Relaxed surfaces of La2Te2O (Ibam)

Miller indices refer to the conventional cell with roughly a = 7.2 Å, b = 12.6 Å, c = 6.3 Å. A slab's termination, or an adsorbate's site, needn't be the most stable one. Unless it was free, the lattice is the bulk crystal's, which may come from another functional.

A (110) slab (12 La, 6 O and 12 Te atoms), relaxed in r2SCAN:
30
Lattice="6.3354 0 0 3.1677 7.372 0 0 0 33.6587" pbc="T T F"
Te 6.335 0.595 7.909
La 3.168 0.369 9.069
Te 6.335 4.579 9.431
La 3.168 5.691 10.267
O 4.794 7.336 10.809
O 7.877 7.336 10.809
La 6.335 1.802 11.144
Te 3.168 2.77 11.732
La 6.335 6.83 12.562
Te 3.168 6.725 13.659
Te 6.335 3.833 13.906
La 3.168 3.771 15.077
Te 3.168 0.482 15.754
La 6.335 1.492 16.289
O 1.585 3.236 16.829
O 4.75 3.236 16.829
La 6.335 4.98 17.37
Te 3.168 5.99 17.905
La 3.168 2.701 18.581
Te 6.335 2.64 19.752
Te 6.335 7.119 20
La 3.168 7.015 21.096
Te 3.168 3.702 21.927
La 6.335 4.671 22.515
O 4.709 6.509 22.85
O 7.961 6.509 22.85
La 3.168 0.781 23.392
Te 6.335 1.893 24.228
La 3.168 6.103 24.59
Te 6.335 5.877 25.749

A (130) slab (12 La, 6 O and 12 Te atoms), relaxed in r2SCAN:
30
Lattice="6.3354 0 0 3.1677 12.2382 0 0 0 28.6629" pbc="T T F"
Te 6.335 5.617 7.904
La 3.168 5.654 9.098
Te 3.168 8.834 10.134
La 6.335 7.776 10.463
Te 3.168 2.836 10.697
O 1.603 5.927 10.891
O 4.732 5.927 10.891
La 6.335 4.217 10.967
Te 6.335 10.868 11.511
La 3.168 6.372 12.61
La 3.168 11.072 12.626
Te 6.335 2.327 13.623
Te 6.335 6.907 13.643
La 3.168 1.164 13.675
O 4.712 11.696 14.331
O 7.959 11.696 14.331
Te 3.168 4.247 15.02
Te 3.168 8.827 15.04
La 6.335 9.99 14.988
La 6.335 0.082 16.037
La 6.335 4.782 16.053
Te 3.168 0.287 17.152
La 3.168 6.937 17.695
O 1.564 5.227 17.772
O 4.771 5.227 17.772
Te 6.335 8.318 17.966
La 3.168 3.378 18.2
Te 6.335 2.321 18.529
La 6.335 5.5 19.565
Te 3.168 5.538 20.759

A (100) slab (12 La, 6 O and 12 Te atoms), relaxed in r2SCAN:
30
Lattice="6.3354 0 0 0 13.0258 0 0 0 26.0013" pbc="T T F"
O 1.584 0 8.159
Te 0.044 4.644 8.814
Te 3.124 8.382 8.814
La 0.353 1.382 9.217
La 2.814 11.644 9.217
La 3.155 5.228 10.014
La 0.013 7.798 10.014
Te 3.42 1.868 10.136
Te 6.083 11.158 10.136
O 1.584 6.513 11.23
O 4.752 6.513 11.244
Te 0.071 1.93 12.54
Te 3.096 11.096 12.54
La 6.312 5.194 12.559
La 3.191 7.832 12.559
La 3.191 1.319 13.442
La 6.312 11.706 13.442
Te 3.096 4.583 13.461
Te 0.071 8.443 13.461
O 1.584 0 14.771
O 4.752 0 14.757
Te 6.083 4.645 15.865
Te 3.42 8.381 15.865
La 0.013 1.285 15.987
La 3.155 11.741 15.987
La 2.814 5.131 16.784
La 0.353 7.895 16.784
Te 3.124 1.869 17.188
Te 0.044 11.157 17.188
O 1.584 6.513 17.843
